Relaxed structures: LiBaGaP2

In LiBaGaP2, every Ba atom was replaced by Ca or Sr. Each began in the structure of LiBaGaP2, and the atoms and the lattice relaxed within its symmetry.

LiSrGaP2 (I-4m2), held on the lattice of LiBaGaP2, relaxed in PBEsol (Quantum ESPRESSO):
{"group": "I-4m2", "cell": {"a": 3.964, "c": 13.042}, "sites": [["Ga", "2d", 0, 0.5, 0.75], ["Li", "2c", 0, 0.5, 0.25], ["P", "4e", 0, 0, 0.1357], ["Sr", "2b", 0, 0, 0.5]]}
